Relaxed point defects in InSe2H (Pna21)

Each is one defect in a periodic cell, named by the atoms that it adds and removes. Nearby atoms may have rearranged, and its site needn't be the most stable one. Unless it was free, the lattice is the bulk crystal's, which may come from another functional.

One Se vacancy (H12In12Se23, charge +2), loosely relaxed in r2SCAN:
47
Lattice="-6.9875 0 6.8686 0 -8.4328 6.8686 6.9875 8.4328 6.8686" pbc="T T T"
In -0.895 -2.078 3.996
Se -0.692 -4.597 5.816
Se -0.544 3.186 5.845
H -2.154 -0.207 6.003
Se 2.927 0.831 5.99
H 1.382 4.537 6.093
Se 2.71 5.26 6.11
H 1.576 -3.589 6.183
Se -4.191 1.04 6.284
Se -0.995 -1.061 6.428
In 3.982 3.015 6.803
In 0.552 1.14 6.863
Se -6.278 -3.027 9.202
Se 0.491 -3.174 9.302
Se 3.947 -1.049 9.343
Se 0.389 5.029 9.297
H 5.363 3.741 9.393
Se -2.709 -5.226 9.526
H -1.378 -4.492 9.521
Se -2.895 -0.804 9.547
H 2.106 0.394 9.515
Se 4.111 2.954 9.506
Se -2.868 3.06 9.543
Se 4.085 7.166 9.547
Se 0.812 1.176 9.564
H -1.534 3.75 9.646
In -4.031 -3.09 10.347
In 2.855 -3.149 10.295
In 2.717 5.15 10.277
In -0.394 -1.054 10.368
H -3.376 -0.071 10.786
In -6.503 -6.832 12.347
Se -0.618 3.282 12.8
H 4.96 -0.303 12.887
Se 3.022 1.041 12.915
Se -4.051 -2.977 12.996
Se -0.581 -1.093 13.042
Se 2.581 5.367 12.979
H -1.929 -0.445 13.058
H 1.277 4.613 13.064
In 0.605 1.238 13.619
In -2.882 -5.282 13.725
In 3.986 3.244 13.717
Se 0.663 0.952 16.431
H 2.005 0.297 16.533
In -0.706 -1.336 17.132
Se -0.606 -0.784 19.767

One Se vacancy (H12In12Se23, charge -2), loosely relaxed in r2SCAN:
47
Lattice="-6.9875 0 6.8686 0 -8.4328 6.8686 6.9875 8.4328 6.8686" pbc="T T T"
Se 0.667 1.169 2.72
In -0.617 -0.954 3.373
Se -4.052 1.089 5.88
Se -0.509 3.32 5.92
Se 2.957 1.016 5.976
Se -0.493 -5.153 6.082
Se -0.732 -1.008 6.097
H -2.056 -0.293 6.122
Se 2.957 5.358 6.12
H 1.456 -3.86 6.217
H 1.617 4.737 6.289
In 4.096 3.111 6.85
In 0.598 1.224 6.9
Se 4.034 -0.986 9.405
Se 0.526 5.189 9.443
Se 3.966 7.493 9.39
Se -6.666 -3.234 9.483
Se -3.171 -0.911 9.467
H 1.979 0.365 9.471
Se 0.566 0.857 9.51
Se -2.751 3.049 9.529
H -1.471 3.822 9.538
Se -2.839 -5.145 9.603
H -1.641 -4.239 9.563
H -4.474 -0.091 9.583
Se 4.141 3.077 9.585
H 5.466 3.786 9.621
In 2.519 -3.11 10.077
In -0.384 -1.947 10.151
In -4.299 -3.014 10.331
In 2.911 5.353 10.255
H -1.861 -0.448 12.829
Se 3.001 1.023 12.869
Se -0.483 3.224 12.877
Se -0.575 -1.162 13.037
H 5.025 -0.382 12.998
H 1.498 4.605 12.987
Se 2.806 5.346 12.978
Se -0.636 7.358 12.976
Se -4.235 -3.096 13.054
In 0.597 1.083 13.742
In -2.852 -5.334 13.769
In 4.09 3.122 13.764
In -6.362 -7.292 13.879
Se 0.749 1.158 16.443
H 2.066 0.429 16.456
In -0.615 -1.101 17.111

One Se vacancy (H12In12Se23, charge +1, atomic moments summing to 0.6 μB), loosely relaxed in r2SCAN:
47
Lattice="-6.9875 0 6.8686 0 -8.4328 6.8686 6.9875 8.4328 6.8686" pbc="T T T"
In -0.965 -2.246 4.172
Se -0.771 -4.51 5.725
Se 2.922 0.898 5.961
H -2.126 -0.161 6.137
Se 2.768 5.3 6.087
H 1.533 -3.618 6.166
Se -4.137 0.969 6.389
Se -0.915 -0.965 6.539
In 4.02 3.037 6.778
In 0.557 1.218 6.858
Se -6.292 -2.845 9.207
Se 0.404 5.066 9.211
Se 0.509 -3.186 9.302
Se 3.96 -1.031 9.284
H 5.359 3.775 9.364
Se -2.735 -5.196 9.488
H -1.403 -4.481 9.507
Se -2.887 -0.786 9.549
H 2.131 0.414 9.504
Se 4.11 2.974 9.472
Se 0.846 1.209 9.574
Se -2.82 3.099 9.554
H -1.49 3.811 9.63
Se 4.118 7.174 9.643
In -4.071 -3.074 10.33
In 2.873 -3.117 10.267
In -0.386 -1.038 10.302
In 2.691 5.18 10.258
H -3.355 -0.073 10.801
In -6.557 -7.003 12.511
Se -0.54 -5.149 12.721
Se -0.582 3.225 12.774
H 4.968 -0.508 12.89
Se 3.079 1.05 12.905
Se -0.678 7.268 12.906
H 1.429 -3.825 12.96
Se -4.091 -3.006 12.996
Se -0.58 -1.13 12.98
H -1.908 -0.449 13.006
Se 2.481 5.376 12.955
H 1.195 4.583 13.063
In -2.887 -5.322 13.722
In 0.658 1.19 13.659
In 3.947 3.313 13.678
Se 0.645 0.954 16.418
H 1.976 0.281 16.491
In -0.712 -1.34 17.123

One Se vacancy (H12In12Se23, charge -1, atomic moments summing to 0.6 μB), loosely relaxed in r2SCAN:
47
Lattice="-6.9875 0 6.8686 0 -8.4328 6.8686 6.9875 8.4328 6.8686" pbc="T T T"
Se 0.945 0.964 2.734
In -0.556 -1.043 3.38
Se -4.02 1.073 5.877
Se 2.931 1.026 5.955
Se -0.489 -5.218 6.107
Se -0.718 -1.028 6.096
H -2.048 -0.323 6.093
H 1.431 -3.825 6.177
Se 2.879 5.371 6.16
H 1.543 4.715 6.269
In 0.566 1.223 6.848
In 4.084 3.102 6.854
Se -6.599 -3.292 9.442
Se -2.996 -1.051 9.41
Se 4.026 -0.92 9.37
Se 4.026 7.483 9.396
H -1.597 -4.375 9.475
H 2 0.525 9.462
Se 0.593 1.027 9.505
Se -2.988 3.175 9.547
Se 0.504 5.172 9.453
Se -2.792 -5.244 9.587
H -4.302 -0.112 9.602
Se 4.13 3.08 9.578
H 5.462 3.773 9.615
H -1.683 3.901 9.596
In 2.549 -2.909 10.227
In -0.26 -1.617 10.235
In -4.241 -3.1 10.311
In 2.901 5.365 10.272
Se -0.546 -5.073 12.843
H -1.938 -0.416 12.829
Se -0.518 3.223 12.836
Se 2.955 0.97 12.852
Se -4.253 -3.074 13.013
Se -0.654 -1.138 13.037
H 5.011 -0.384 13.014
H 1.49 4.586 12.989
Se 2.808 5.307 12.991
Se -0.664 7.33 12.996
In 0.562 1.103 13.748
In 4.078 3.061 13.729
In -2.914 -5.306 13.759
In -6.328 -7.34 13.886
H 2.037 0.404 16.436
Se 0.719 1.125 16.452
In -0.614 -1.125 17.149

One H vacancy (H11In12Se24, charge -1), loosely relaxed in r2SCAN:
47
Lattice="-6.9875 0 6.8686 0 -8.4328 6.8686 6.9875 8.4328 6.8686" pbc="T T T"
Se 0.544 1.252 2.726
In -0.543 -0.981 3.339
Se -0.518 -5.264 5.879
Se -4.088 0.975 5.932
Se 2.964 1 5.978
Se -0.55 3.262 6.017
H 1.463 -3.855 6.091
Se -0.728 -1.092 6.082
H -2.041 -0.364 6.089
H 1.495 4.607 6.139
Se 2.815 5.32 6.139
In 0.569 1.123 6.834
In 4.091 3.074 6.907
Se 0.544 -3.283 9.413
Se -6.493 -3.199 9.42
Se 4.054 -1.023 9.387
Se 0.537 5.161 9.44
Se 4.007 7.418 9.378
Se -2.979 -0.867 9.51
H 2.033 0.382 9.529
Se 0.71 1.082 9.546
H -1.511 3.786 9.539
Se -2.837 -5.294 9.579
H -1.482 -4.662 9.61
Se -2.822 3.059 9.575
Se 4.231 3.105 9.601
H 5.538 3.853 9.582
In 2.92 -3.111 10.305
In -4.1 -3.016 10.259
In -0.59 -1.175 10.261
In 2.92 5.345 10.327
Se 2.966 1.016 12.826
Se -0.532 3.229 12.838
Se -4.204 -3.139 12.984
Se -0.663 -1.124 12.995
H -1.983 -0.416 12.971
H 4.982 -0.406 12.984
H 1.509 4.594 13.028
Se 2.82 5.319 13.024
Se -0.694 7.305 13.007
In -2.947 -5.396 13.729
In 0.599 1.13 13.742
In 4.146 3.085 13.751
In -6.406 -7.301 13.906
H 2.047 0.358 16.408
Se 0.728 1.09 16.437
In -0.565 -1.149 17.193

One In vacancy (H12In11Se24, charge -3), loosely relaxed in r2SCAN:
47
Lattice="-6.9875 0 6.8686 0 -8.4328 6.8686 6.9875 8.4328 6.8686" pbc="T T T"
Se 0.72 1.075 3.109
In -0.547 -1.188 3.556
Se -0.445 -5.142 6.067
Se -0.708 -1.146 6.14
H -2.911 0.218 6.132
Se -0.448 3.359 6.064
H 1.586 4.592 6.101
Se 2.895 5.337 6.082
Se -4.166 1.008 6.2
Se 3.201 0.98 6.166
In 0.621 1.054 6.151
H -0.323 -3.711 6.423
In 4.217 3.169 6.912
Se -6.389 -3.222 9.338
Se 4.129 -1.052 9.331
Se 0.665 1.038 9.308
Se 0.647 5.127 9.321
Se 4.102 7.405 9.338
Se -2.955 -1.11 9.382
H 1.985 0.36 9.357
Se 0.566 -3.325 9.476
Se -2.746 3.065 9.535
H -1.428 3.768 9.537
Se -2.819 -5.36 9.57
H -1.488 -4.68 9.633
Se 4.406 3.188 9.605
H 5.722 3.98 9.587
H -4.979 0.343 9.847
In 2.979 -3.129 10.215
In -0.538 -1.122 10.161
In 2.978 5.358 10.31
In -4.089 -3.122 10.531
Se 3.047 1.066 12.799
Se -0.397 3.249 12.828
Se -0.554 -1.122 12.917
H 5.073 -0.49 12.884
Se -0.687 7.113 12.944
H -1.888 -0.438 12.965
H 1.513 4.62 12.989
Se 2.821 5.373 13.002
Se -4.09 -3.095 13.066
In -2.912 -5.283 13.619
In 0.667 1.104 13.696
In 4.148 3.153 13.749
H 2.069 0.313 16.407
Se 0.73 0.997 16.392
In -0.542 -1.3 17.256

One interstitial Se atom (H12In12Se25, charge -2), loosely relaxed in r2SCAN:
49
Lattice="-6.9875 0 6.8686 0 -8.4328 6.8686 6.9875 8.4328 6.8686" pbc="T T T"
Se 0.688 1.188 2.424
In -0.406 -1.032 3.05
Se 0.24 -1.252 5.592
Se -0.666 -5.165 5.812
H -1.145 -1.481 6.041
Se -0.63 3.273 6.014
Se 2.914 1.241 6.115
H 1.344 -4.243 6.586
In 4 3.361 6.909
In 0.452 1.166 7.044
In -2.883 2.493 6.969
Se -1.865 0.159 8.034
Se 3.983 -0.96 9.268
Se 4.083 7.49 9.313
Se 0.296 -2.867 9.419
H -4.083 -0.816 9.442
Se 0.552 5.238 9.417
H 5.594 4.059 9.526
Se -2.697 -5.359 9.605
H -1.584 -4.338 9.635
Se 4.257 3.287 9.58
H -1.796 3.881 9.565
H 2.337 0.572 9.723
Se -3.098 3.169 9.684
Se 1.123 1.457 9.755
In 2.702 -2.961 10.237
In -0.643 -0.577 10.181
In 2.931 5.475 10.324
In -4.504 -3.673 10.646
Se -3.455 -1.317 10.696
Se -4.31 -7.502 12.348
Se -0.636 3.511 12.741
H 4.817 -0.302 12.841
Se 6.105 -1.063 12.87
Se -0.812 -0.763 12.904
H 1.333 -3.723 12.967
Se 2.601 -2.914 12.966
H -2.13 -0.008 13.016
Se 2.885 1.11 12.953
H 1.48 4.73 13.001
Se 2.799 5.444 13.029
Se -4.269 -3.66 13.269
In -6.478 -7.263 13.634
In 0.466 1.417 13.663
In 4.061 3.195 13.803
Se 0.488 5.057 15.972
H 1.897 0.471 16.21
Se 0.6 1.196 16.353
In -0.648 -1.101 17.072

One interstitial Se atom (H12In12Se25, charge -1, atomic moments summing to 0.6 μB), loosely relaxed in r2SCAN:
49
Lattice="-6.9875 0 6.8686 0 -8.4328 6.8686 6.9875 8.4328 6.8686" pbc="T T T"
Se 0.53 1.146 2.557
In -0.647 -1.086 3.203
Se 0.075 -1.256 5.758
Se -4.243 0.818 5.753
Se -0.615 -5.191 5.875
Se 2.954 1.247 6.024
Se -0.633 3.179 5.988
H 1.403 -4.031 6.339
H -1.265 -1.333 6.396
In 4.072 3.31 6.929
In 0.535 1.148 7.007
Se -1.925 -0.039 8.34
Se 4.094 -1.034 9.207
Se 3.913 7.438 9.339
Se 0.473 -3.016 9.436
Se 0.51 5.122 9.412
H 2.52 0.546 9.517
H -1.664 3.672 9.531
Se -2.799 -5.222 9.568
H -1.576 -4.358 9.585
Se 1.277 1.398 9.635
Se -3.023 3.065 9.599
Se 4.271 3.187 9.603
H 5.58 3.97 9.584
H -4.995 0.053 9.722
In 2.876 -3.035 10.242
In -0.274 -0.688 10.176
Se -3.669 -0.828 10.335
In 2.875 5.34 10.325
In -4.435 -3.274 10.407
Se -0.809 -0.852 12.811
H 4.83 -0.367 12.841
H -2.11 -0.07 12.812
Se -0.562 3.41 12.779
H 1.455 -3.714 12.93
Se 2.898 1.062 12.896
Se -0.86 7.322 12.907
Se 2.729 -2.936 12.959
H 1.455 4.706 13.047
Se 2.788 5.406 13.02
Se -4.215 -3.436 13.074
In -6.515 -7.312 13.7
In 0.496 1.29 13.715
In 4.05 3.16 13.747
In -2.961 -5.727 13.751
Se 0.361 5.147 16.004
H 1.988 0.426 16.329
Se 0.661 1.129 16.405
In -0.579 -1.162 17.098

One interstitial H atom (H13In12Se24, charge +1), loosely relaxed in r2SCAN:
49
Lattice="-6.9875 0 6.8686 0 -8.4328 6.8686 6.9875 8.4328 6.8686" pbc="T T T"
Se 0.66 1.067 2.636
In -0.595 -1.189 3.37
Se -0.511 -5.257 5.853
Se -4.032 0.883 5.915
Se 2.991 0.987 5.866
Se -0.54 3.221 5.886
H 1.461 -3.882 6.045
Se -0.666 -1.152 6.064
H -1.995 -0.455 6.077
H 1.449 4.55 6.061
Se 2.753 5.304 6.07
In 0.605 1.126 6.766
In 4.077 3.091 6.797
Se 4.026 -1.078 9.245
Se -6.453 -3.269 9.296
Se 0.501 -3.262 9.31
Se -2.98 -1.003 9.326
Se 4.009 7.382 9.295
Se -2.772 -5.356 9.538
H -1.455 -4.625 9.538
H -5.02 0.321 9.482
H 2.028 0.354 9.463
Se 0.718 1.082 9.476
Se 4.273 3.039 9.494
Se -2.683 3.182 9.466
H 5.58 3.796 9.463
Se 0.547 5.085 9.552
H -3.682 2.164 9.87
In -4.084 -3.107 10.247
In 2.852 -3.131 10.235
In -0.604 -1.153 10.204
In 3.08 5.271 10.334
H 0.122 4.325 10.785
Se 2.991 0.994 12.737
Se -4.202 -3.17 12.937
Se -0.676 -1.12 12.914
H -2.004 -0.418 12.941
Se -0.484 3.283 12.868
H 4.913 -0.419 12.972
H 1.563 4.628 13.013
Se 2.89 5.321 12.99
Se -0.763 7.27 12.986
In -2.929 -5.423 13.623
In 0.619 1.109 13.632
In -6.401 -7.341 13.681
In 4.147 3.045 13.725
H 2.022 0.283 16.361
Se 0.713 1.023 16.351
In -0.686 -1.066 17.197

One interstitial H atom (H13In12Se24, charge -1), loosely relaxed in r2SCAN:
49
Lattice="-6.9875 0 6.8686 0 -8.4328 6.8686 6.9875 8.4328 6.8686" pbc="T T T"
Se 0.797 1.12 2.64
In -0.59 -1.098 3.347
Se -0.379 2.753 5.771
Se -0.588 -5.16 5.88
H 1.133 -3.725 5.885
Se -0.772 -1.137 6.059
H -1.945 -0.185 6.057
Se 3.265 0.82 6.064
H 0.682 3.758 6.108
Se 2.642 5.19 6.264
In 4.088 3.153 6.814
In 0.881 0.791 6.897
Se -6.482 -3.164 9.223
Se -2.921 -0.98 9.313
Se 0.562 -3.253 9.374
Se 3.989 7.523 9.416
H -1.491 -4.461 9.536
Se 3.959 -1.114 9.51
H -4.892 0.359 9.492
H 5.549 3.895 9.519
Se 0.508 5.159 9.462
Se -2.802 -5.213 9.58
Se 0.81 1.032 9.559
Se 4.25 3.137 9.551
H 2.121 0.275 9.69
Se -2.837 3.009 9.761
H -1.537 3.727 9.93
In 2.926 5.353 10.234
In -4.172 -2.982 10.309
In -0.574 -1.169 10.284
In 2.861 -3.203 10.576
Se -0.471 3.256 12.841
Se -3.766 -6.889 12.905
Se -4.644 -2.841 12.878
Se 3.042 0.998 12.884
H 1.489 4.626 12.943
Se 2.805 5.358 12.95
Se -0.496 -1.157 12.977
Se -0.442 7.465 13.002
H -1.877 -0.541 13.086
H 5.209 -0.304 13.064
In -6.191 -7.09 13.677
In 0.641 1.152 13.703
In 4.071 3.14 13.767
In -2.731 -4.757 13.977
H -1.872 -3.28 14.156
H 1.977 0.399 16.439
Se 0.649 1.101 16.413
In -0.624 -1.157 17.181

One interstitial In atom (H12In13Se24, charge +3), relaxed in r2SCAN:
49
Lattice="-6.9875 0 6.8686 0 -8.4328 6.8686 6.9875 8.4328 6.8686" pbc="T T T"
Se 0.669 1.209 2.755
In -0.605 -1.039 3.453
Se -0.509 -5.211 5.9
Se -4.169 0.801 5.944
Se 2.928 1.196 5.948
H 1.641 4.653 6.029
H 1.227 -3.864 6.124
Se 2.903 5.436 6.092
Se -0.683 -0.909 6.161
H -2.055 -0.301 6.199
Se 6.056 7.344 6.299
In 0.604 1.306 6.925
In 4.193 3.181 6.94
In 0.485 -7.312 6.952
Se -6.53 -3.134 9.34
Se 0.543 -3.365 9.416
Se -3.057 -0.988 9.408
H 2.014 0.358 9.373
Se 4.015 7.551 9.351
Se -2.864 -5.338 9.576
H -1.549 -4.63 9.632
H -5.016 0.466 9.611
Se 0.744 1.095 9.596
Se -3.025 2.831 9.558
Se 4.349 3.129 9.602
H -1.646 3.381 9.59
H 5.671 3.89 9.576
Se 0.59 5.152 9.812
In -0.621 -1.199 9.933
In 2.912 -3.274 10.302
In -4.173 -3.11 10.313
In 3.177 5.385 10.325
Se -0.598 -0.852 12.802
Se 2.994 1.069 12.806
Se -0.461 3.306 12.82
H 1.556 4.693 12.94
Se -0.803 -4.971 12.977
Se -4.398 -3.162 13.003
H -1.994 -0.331 12.983
Se 2.873 5.413 12.987
H 4.775 -0.261 13.068
In -3.298 -5.466 13.71
In 4.131 3.168 13.745
In 0.725 1.346 13.894
In -0.804 -2.863 14.539
Se -2.623 -1.446 15.942
H 2.093 0.375 16.532
Se 0.778 1.13 16.56
In -0.506 -1.016 17.465

One interstitial In atom (H12In13Se24, charge +1), loosely relaxed in r2SCAN:
49
Lattice="-6.9875 0 6.8686 0 -8.4328 6.8686 6.9875 8.4328 6.8686" pbc="T T T"
Se 0.687 1.12 2.767
In -0.579 -1.164 3.413
Se -0.491 -5.317 5.857
Se 3.059 1.045 5.921
Se -0.651 3.075 5.918
Se -4.133 0.702 5.972
H 1.203 -4.044 6.051
Se -0.63 -1.234 6.113
H 1.44 4.561 6.089
H -1.954 -0.536 6.155
Se 2.704 5.353 6.156
Se 6.118 7.303 6.281
In 0.658 1.046 6.757
In 4.089 3.162 6.906
Se -6.464 -3.243 9.321
Se 4.05 7.505 9.349
Se 0.518 -3.246 9.375
Se -3.048 -1.025 9.403
Se 4.063 -0.963 9.531
H 1.982 0.465 9.532
Se 0.668 1.163 9.45
Se -2.76 -5.348 9.579
H -1.462 -4.594 9.616
H -4.974 0.414 9.616
Se -3.011 2.987 9.556
Se 4.216 3.135 9.587
H -1.625 3.512 9.64
H 5.548 3.843 9.555
Se 0.52 5.212 9.675
In -0.616 -1.092 10.07
In -4.122 -3.154 10.326
In 2.864 -3.101 10.343
In 3.008 5.412 10.319
Se -0.525 -0.699 12.767
H -1.933 -0.155 12.845
Se 2.966 1.111 12.84
Se -0.543 3.494 12.867
Se -4.397 -3.367 12.984
H 1.609 4.777 13.033
Se 2.962 5.414 13.021
H 4.853 -0.315 13.074
In -3.066 -5.603 13.657
In -6.452 -7.383 13.828
In 0.657 1.475 13.807
In 4.171 3.149 13.763
In -1.506 -2.825 14.423
H 2.038 0.432 16.428
Se 0.732 1.168 16.503
In -0.542 -1.032 17.383

One interstitial In atom (H12In13Se24, charge +2, atomic moments summing to 0.7 μB), loosely relaxed in r2SCAN:
49
Lattice="-6.9875 0 6.8686 0 -8.4328 6.8686 6.9875 8.4328 6.8686" pbc="T T T"
Se 0.663 1.14 2.766
In -0.594 -1.142 3.424
Se -0.468 -5.258 5.871
Se 3 1.11 5.904
Se -4.162 0.702 5.966
Se -0.714 3.243 6.006
H 1.226 -3.997 6.124
Se -0.639 -1.117 6.128
H 1.55 4.631 6.058
Se 2.815 5.405 6.118
H -1.99 -0.474 6.175
Se 6.073 7.33 6.287
In 0.632 1.149 6.822
In 4.138 3.17 6.902
Se -6.498 -3.232 9.334
Se 4.183 -1.15 9.293
Se 4.033 7.505 9.337
Se 0.52 -3.289 9.392
Se -3.068 -1.025 9.389
H 1.981 0.393 9.455
Se 0.691 1.124 9.512
Se -3.016 2.933 9.544
Se -2.795 -5.348 9.558
H -1.491 -4.61 9.606
H -5.001 0.429 9.618
Se 4.228 3.115 9.578
H -1.638 3.48 9.614
H 5.562 3.827 9.569
Se 0.497 5.19 9.738
In -0.642 -1.142 10.037
In -4.148 -3.151 10.318
In 2.879 -3.166 10.309
In 3.041 5.391 10.293
Se -0.626 -0.755 12.795
Se 2.978 1.101 12.811
H -2.031 -0.186 12.902
Se -0.493 3.409 12.86
Se -4.364 -3.302 12.997
H 1.585 4.739 12.989
Se 2.924 5.413 12.985
H 4.799 -0.284 13.084
In -3.168 -5.586 13.652
In 4.166 3.168 13.735
In -6.483 -7.358 13.832
In 0.686 1.401 13.851
In -1.231 -2.876 14.459
H 2.074 0.396 16.476
Se 0.771 1.153 16.532
In -0.536 -1.003 17.418

Se in place of one H atom (H11In12Se25, charge +1), loosely relaxed in r2SCAN:
48
Lattice="-6.9875 0 6.8686 0 -8.4328 6.8686 6.9875 8.4328 6.8686" pbc="T T T"
Se 0.287 1.394 2.682
In -0.634 -0.968 3.36
Se -0.636 -5.068 5.849
Se 2.993 1.05 5.853
Se -0.565 3.185 5.864
Se -0.553 -1.129 6.061
H -1.888 -0.486 6.13
H 1.547 4.642 6.081
H 1.493 -3.817 6.182
Se 2.849 5.372 6.175
Se -4.124 0.921 6.754
In 0.643 1.144 6.828
In 4.12 3.116 6.861
In 0.163 -7.182 6.956
Se -4.336 0.241 9.031
Se -2.505 -1.578 9.057
Se -6.496 -3.081 9.315
Se 4.049 -0.97 9.316
Se 0.544 5.289 9.299
Se 3.931 7.496 9.443
Se -3.018 -5.473 9.534
Se 0.706 -3.343 9.467
H 2.143 0.439 9.498
Se 0.798 1.122 9.526
Se 4.232 3.13 9.548
H 5.515 3.91 9.512
H -1.676 -4.833 9.637
H -1.23 4.017 9.623
Se -2.501 3.189 9.718
In -4.168 -3.194 10.292
In -0.285 -1.18 10.34
In 2.89 5.343 10.283
In 3.059 -3.072 10.359
H -2.012 -0.327 12.849
Se 2.947 0.998 12.759
Se -0.496 3.264 12.812
H 4.858 -0.437 12.915
Se -4.177 -3.102 12.985
Se -0.719 -1.084 12.977
H 1.376 4.646 12.968
Se 2.704 5.359 12.97
Se -0.77 7.347 12.964
In 0.599 1.155 13.724
In 3.981 3.136 13.677
In -2.771 -5.188 13.957
H 2.019 0.401 16.409
Se 0.719 1.167 16.428
In -0.581 -1.065 17.126

Se in place of one H atom (H11In12Se25, charge -1), loosely relaxed in r2SCAN:
48
Lattice="-6.9875 0 6.8686 0 -8.4328 6.8686 6.9875 8.4328 6.8686" pbc="T T T"
Se 0.555 1.316 2.684
In -0.56 -0.873 3.422
Se -0.716 -4.981 5.957
Se -0.483 -1.204 5.986
Se 2.994 1.074 5.969
Se -0.529 3.255 6.003
H 1.589 4.657 6.132
Se 2.891 5.385 6.229
H 1.491 -3.598 6.368
In 0.524 1.008 6.705
H -2.478 -0.471 6.866
In 0.31 -7.049 7.042
In 4.109 3.11 6.972
Se -3.537 0.034 7.785
Se -2.509 -1.819 9.239
Se -6.546 -3.07 9.258
Se 4.095 -0.973 9.407
Se 0.568 5.222 9.391
Se 3.991 7.473 9.363
H 2.04 0.436 9.467
Se 0.676 1.049 9.476
Se -3.136 -5.502 9.611
Se 0.753 -3.413 9.582
Se -2.638 3.114 9.638
Se 4.325 3.168 9.635
H -1.316 3.839 9.57
H 5.601 3.992 9.566
H -1.775 -4.928 9.76
In 2.949 5.382 10.323
In -4.326 -3.208 10.429
In 3.106 -3.096 10.407
In -0.29 -1.252 10.381
Se -4.358 -6.982 12.651
Se 2.939 1.045 12.749
Se -0.551 3.232 12.795
H -2.015 -0.307 12.877
H 4.939 -0.347 12.903
H 1.33 4.565 12.898
Se -0.734 -1.087 13.024
Se 2.626 5.328 12.981
Se -0.696 7.444 12.992
Se -4.161 -2.95 13.072
In 0.595 1.15 13.702
In -2.866 -5.215 13.84
In 3.955 3.158 13.789
H 2.068 0.342 16.353
Se 0.753 1.112 16.384
In -0.524 -1.103 17.186

Se in place of one In atom (H12In11Se25, charge +1), loosely relaxed in r2SCAN:
48
Lattice="-6.9875 0 6.8686 0 -8.4328 6.8686 6.9875 8.4328 6.8686" pbc="T T T"
Se 0.905 1.249 2.98
In -0.501 -1.042 3.466
Se 2.892 1.029 5.903
Se -0.684 3.034 5.854
H 1.471 4.612 6.068
Se 2.771 5.338 6.118
Se -0.438 -5.222 6.198
Se -0.606 -1.194 6.172
H -1.939 -0.558 6.166
In 4.078 3.103 6.821
In 0.572 1.107 6.958
Se 0.403 -7.245 7.054
Se 3.998 -1.03 9.262
Se -2.901 -0.925 9.312
Se 0.595 5.156 9.271
Se 0.516 -3.303 9.426
Se -6.444 -3.193 9.459
H 2.092 0.356 9.542
Se 4.184 3.116 9.53
H 5.507 3.81 9.498
Se 4.069 7.577 9.544
Se -2.838 -5.319 9.613
H -1.493 -4.643 9.578
H -4.815 0.456 9.643
Se 0.781 1.101 9.613
Se -2.74 3.117 9.615
H -1.415 3.845 9.564
In -4.039 -2.997 10.242
In 2.938 5.393 10.243
In 2.899 -3.066 10.301
In -0.547 -1.146 10.267
Se -0.542 3.245 12.772
Se -0.699 6.999 12.823
H 5.022 -0.656 12.89
H -2.022 -0.41 12.896
Se 2.947 0.92 12.856
Se -4.46 -7.246 12.955
H -5.395 -3.642 12.954
Se -4.072 -2.976 12.967
Se -0.711 -1.124 12.956
H 1.538 4.611 12.977
Se 2.881 5.281 12.975
In 0.543 1.139 13.696
In -2.943 -5.22 13.845
In 4 3.001 13.803
H 1.913 0.468 16.407
Se 0.559 1.092 16.394
In -0.632 -1.241 17.075

H in place of one Se atom (H13In12Se23, charge +1), loosely relaxed in r2SCAN:
48
Lattice="-6.9875 0 6.8686 0 -8.4328 6.8686 6.9875 8.4328 6.8686" pbc="T T T"
H 0.123 0.451 2.045
In -0.644 -0.977 3.095
Se -0.605 -1.037 5.818
H -1.95 -0.396 5.912
Se -0.61 3.217 5.885
Se 3.002 0.997 5.978
Se -0.48 -5.267 6.15
H 1.442 4.574 6.069
Se 2.741 5.326 6.081
H 1.427 -3.844 6.218
Se -4.124 0.851 6.247
In 0.586 1.162 6.777
In 4.121 3.147 6.812
In 0.451 -7.455 7.048
Se 0.47 -3.167 9.35
Se -6.473 -3.149 9.307
Se 3.984 -0.954 9.33
Se 3.904 7.507 9.283
Se 0.491 5.218 9.366
H 2.039 0.443 9.484
Se 0.716 1.165 9.489
Se 4.172 3.14 9.514
H 5.474 3.879 9.524
Se -2.865 -5.226 9.569
H -1.542 -4.518 9.579
Se -2.795 3.158 9.59
H -1.481 3.888 9.573
Se -2.989 -0.849 9.671
In 2.868 -3.041 10.257
In 2.873 5.379 10.252
In -4.211 -3.116 10.423
In -0.445 -1.06 10.401
H -3.402 -0.069 10.884
Se 2.939 1.023 12.799
Se -0.501 3.256 12.778
H 4.87 -0.425 12.931
Se -0.82 7.248 12.949
H 1.504 4.685 13
Se 2.838 5.37 12.955
Se -4.234 -3.137 13.072
Se -0.631 -1.099 13.054
H -1.968 -0.43 13.077
In 4.056 3.108 13.71
In -2.947 -5.42 13.769
In 0.607 1.203 13.796
H 1.986 0.45 16.472
Se 0.662 1.163 16.483
In -0.632 -1.107 17.128

H in place of one In atom (H13In11Se24, charge -2), loosely relaxed in r2SCAN:
48
Lattice="-6.9875 0 6.8686 0 -8.4328 6.8686 6.9875 8.4328 6.8686" pbc="T T T"
Se 0.562 1.225 2.725
In -0.541 -0.948 3.546
Se -0.448 -5.412 6.04
Se 3.072 1.075 5.998
Se -0.47 3.284 6.008
Se -0.667 -1.114 6.136
H -2.873 0.214 6.118
H 1.563 4.638 6.131
Se 2.874 5.371 6.115
H 1.487 -3.89 6.161
Se -4.153 0.986 6.197
In 0.584 1.039 6.682
In 4.172 3.158 6.902
H -0.106 -6.23 7.237
H -5.332 0.488 8.929
Se 4.083 -1.068 9.276
Se 0.597 5.145 9.325
Se 0.564 -3.31 9.446
H 2.064 0.325 9.434
Se 4.061 7.435 9.372
Se -6.487 -3.152 9.451
Se -2.948 -0.975 9.487
Se 0.756 1.058 9.465
Se -2.84 -5.314 9.57
H -1.507 -4.632 9.607
Se -2.723 3.083 9.598
Se 4.302 3.162 9.607
H -1.416 3.828 9.562
H 5.607 3.938 9.603
In -0.531 -1.151 10.217
In -4.124 -3.061 10.334
In 2.966 -3.107 10.283
In 2.931 5.386 10.301
Se 2.979 0.99 12.838
Se -0.674 -1.111 12.94
H 5.105 -0.463 12.949
H -1.969 -0.349 12.901
Se -0.431 3.226 12.871
Se -0.76 7.003 12.942
Se -4.183 -3.173 13.031
H 1.548 4.612 13.035
Se 2.865 5.335 13.012
In -2.84 -5.393 13.734
In 4.113 3.08 13.735
In 0.616 1.091 13.775
H 2.037 0.285 16.437
Se 0.704 0.996 16.45
In -0.604 -1.279 17.27
